Relaxed structures: PbSn4S5

In PbSn4S5, every Pb atom was replaced by Ge, Cd or Hg. Each began in the structure of PbSn4S5, and the atoms and the lattice relaxed within its symmetry.

PbSn4S5 (R-3m), relaxed in SCAN+rVV10 (VASP):
{"group": "R-3m", "cell": {"a": 4.117, "c": 50.362}, "sites": [["Pb", "3a", 0, 0, 0], ["S", "3b", 0, 0, 0.5], ["S", "6c", 0, 0, 0.1008], ["S", "6c", 0, 0, 0.2983], ["Sn", "6c", 0, 0, 0.1997], ["Sn", "6c", 0, 0, 0.4012]]}

PbSn4S5 (R-3m), relaxed in r2SCAN+SOC (our DFT code):
{"group": "R-3m", "cell": {"a": 4.126, "c": 50.593}, "sites": [["Pb", "3a", 0, 0, 0], ["S", "3b", 0, 0, 0.5], ["S", "6c", 0, 0, 0.1009], ["S", "6c", 0, 0, 0.298], ["Sn", "6c", 0, 0, 0.1996], ["Sn", "6c", 0, 0, 0.4011]]}

PbSn4S5 (R-3m), relaxed in HSE06 (our DFT code):
{"group": "R-3m", "cell": {"a": 4.132, "c": 50.621}, "sites": [["Pb", "3a", 0, 0, 0], ["S", "3b", 0, 0, 0.5], ["S", "6c", 0, 0, 0.1008], ["S", "6c", 0, 0, 0.2983], ["Sn", "6c", 0, 0, 0.1996], ["Sn", "6c", 0, 0, 0.4011]]}

PbSn4S5 (R-3m), relaxed in LDA (CP2K):
{"group": "R-3m", "cell": {"a": 4.043, "c": 49.546}, "sites": [["Pb", "3a", 0, 0, 0], ["S", "3b", 0, 0, 0.5], ["S", "6c", 0, 0, 0.1006], ["S", "6c", 0, 0, 0.2985], ["Sn", "6c", 0, 0, 0.1997], ["Sn", "6c", 0, 0, 0.4009]]}

GeSn4S5 (R-3m), unstable to distortion according to a learned potential, relaxed in r2SCAN (our DFT code):
{"group": "R-3m", "cell": {"a": 4.046, "c": 49.748}, "sites": [["Ge", "3a", 0, 0, 0], ["S", "3b", 0, 0, 0.5], ["S", "6c", 0, 0, 0.0981], ["S", "6c", 0, 0, 0.3036], ["Sn", "6c", 0, 0, 0.201], ["Sn", "6c", 0, 0, 0.397]]}

GeSn4S5 (R-3m), unstable to distortion according to a learned potential, relaxed in r2SCAN+SOC (our DFT code):
{"group": "R-3m", "cell": {"a": 4.045, "c": 49.731}, "sites": [["Ge", "3a", 0, 0, 0], ["S", "3b", 0, 0, 0.5], ["S", "6c", 0, 0, 0.0981], ["S", "6c", 0, 0, 0.3036], ["Sn", "6c", 0, 0, 0.201], ["Sn", "6c", 0, 0, 0.397]]}

GeSn4S5 (R-3m), unstable to distortion according to a learned potential, relaxed in HSE06 (our DFT code):
{"group": "R-3m", "cell": {"a": 4.046, "c": 49.756}, "sites": [["Ge", "3a", 0, 0, 0], ["S", "3b", 0, 0, 0.5], ["S", "6c", 0, 0, 0.0981], ["S", "6c", 0, 0, 0.3036], ["Sn", "6c", 0, 0, 0.201], ["Sn", "6c", 0, 0, 0.3971]]}

CdSn4S5 (R-3m), unstable to distortion according to a learned potential, relaxed in PBEsol (our DFT code):
{"group": "R-3m", "cell": {"a": 4.029, "c": 48.93}, "sites": [["Cd", "3a", 0, 0, 0], ["S", "3b", 0, 0, 0.5], ["S", "6c", 0, 0, 0.0982], ["S", "6c", 0, 0, 0.3037], ["Sn", "6c", 0, 0, 0.2009], ["Sn", "6c", 0, 0, 0.3975]]}

CdSn4S5 (R-3m), unstable to distortion according to a learned potential, relaxed in r2SCAN+SOC (our DFT code):
{"group": "R-3m", "cell": {"a": 4.069, "c": 49.587}, "sites": [["Cd", "3a", 0, 0, 0], ["S", "3b", 0, 0, 0.5], ["S", "6c", 0, 0, 0.0983], ["S", "6c", 0, 0, 0.3035], ["Sn", "6c", 0, 0, 0.2008], ["Sn", "6c", 0, 0, 0.3976]]}

CdSn4S5 (R-3m), unstable to distortion according to a learned potential, relaxed in HSE06 (our DFT code):
{"group": "R-3m", "cell": {"a": 4.071, "c": 49.595}, "sites": [["Cd", "3a", 0, 0, 0], ["S", "3b", 0, 0, 0.5], ["S", "6c", 0, 0, 0.0983], ["S", "6c", 0, 0, 0.3035], ["Sn", "6c", 0, 0, 0.2008], ["Sn", "6c", 0, 0, 0.3975]]}

HgSn4S5 (R-3m), unstable to distortion according to a learned potential, relaxed in SCAN+rVV10 (VASP):
{"group": "R-3m", "cell": {"a": 4.08, "c": 48.936}, "sites": [["Hg", "3a", 0, 0, 0], ["S", "3b", 0, 0, 0.5], ["S", "6c", 0, 0, 0.0983], ["S", "6c", 0, 0, 0.302], ["Sn", "6c", 0, 0, 0.2011], ["Sn", "6c", 0, 0, 0.3972]]}

HgSn4S5 (R-3m), unstable to distortion according to a learned potential, relaxed in r2SCAN+SOC (our DFT code):
{"group": "R-3m", "cell": {"a": 4.086, "c": 49.214}, "sites": [["Hg", "3a", 0, 0, 0], ["S", "3b", 0, 0, 0.5], ["S", "6c", 0, 0, 0.0984], ["S", "6c", 0, 0, 0.302], ["Sn", "6c", 0, 0, 0.2009], ["Sn", "6c", 0, 0, 0.3973]]}

HgSn4S5 (R-3m), unstable to distortion according to a learned potential, relaxed in HSE06 (our DFT code):
{"group": "R-3m", "cell": {"a": 4.087, "c": 49.279}, "sites": [["Hg", "3a", 0, 0, 0], ["S", "3b", 0, 0, 0.5], ["S", "6c", 0, 0, 0.0984], ["S", "6c", 0, 0, 0.3025], ["Sn", "6c", 0, 0, 0.2009], ["Sn", "6c", 0, 0, 0.3974]]}

HgSn4S5 (R-3m), unstable to distortion according to a learned potential, relaxed in LDA (CP2K):
{"group": "R-3m", "cell": {"a": 4.017, "c": 48.181}, "sites": [["Hg", "3a", 0, 0, 0], ["S", "3b", 0, 0, 0.5], ["S", "6c", 0, 0, 0.0985], ["S", "6c", 0, 0, 0.3023], ["Sn", "6c", 0, 0, 0.2009], ["Sn", "6c", 0, 0, 0.3976]]}

HgSn4S5 (R-3m), held on the lattice of PbSn4S5, relaxed in r2SCAN (our DFT code):
{"group": "R-3m", "cell": {"a": 4.131, "c": 50.615}, "sites": [["Hg", "3a", 0, 0, 0], ["S", "3b", 0, 0, 0.5], ["S", "6c", 0, 0, 0.0986], ["S", "6c", 0, 0, 0.3018], ["Sn", "6c", 0, 0, 0.2009], ["Sn", "6c", 0, 0, 0.3974]]}

HgSn4S5 (R-3m), held on the lattice of PbSn4S5, relaxed in PBEsol (our DFT code):
{"group": "R-3m", "cell": {"a": 4.082, "c": 50.002}, "sites": [["Hg", "3a", 0, 0, 0], ["S", "3b", 0, 0, 0.5], ["S", "6c", 0, 0, 0.0985], ["S", "6c", 0, 0, 0.3022], ["Sn", "6c", 0, 0, 0.2009], ["Sn", "6c", 0, 0, 0.3974]]}

HgSn4S5 (R-3m), held on the lattice of PbSn4S5, relaxed in r2SCAN+SOC (our DFT code):
{"group": "R-3m", "cell": {"a": 4.125, "c": 50.583}, "sites": [["Hg", "3a", 0, 0, 0], ["S", "3b", 0, 0, 0.5], ["S", "6c", 0, 0, 0.0985], ["S", "6c", 0, 0, 0.302], ["Sn", "6c", 0, 0, 0.2009], ["Sn", "6c", 0, 0, 0.3973]]}

HgSn4S5 (R-3m), held on the lattice of PbSn4S5, relaxed in HSE06 (our DFT code):
{"group": "R-3m", "cell": {"a": 4.131, "c": 50.6}, "sites": [["Hg", "3a", 0, 0, 0], ["S", "3b", 0, 0, 0.5], ["S", "6c", 0, 0, 0.0984], ["S", "6c", 0, 0, 0.3025], ["Sn", "6c", 0, 0, 0.2009], ["Sn", "6c", 0, 0, 0.3974]]}
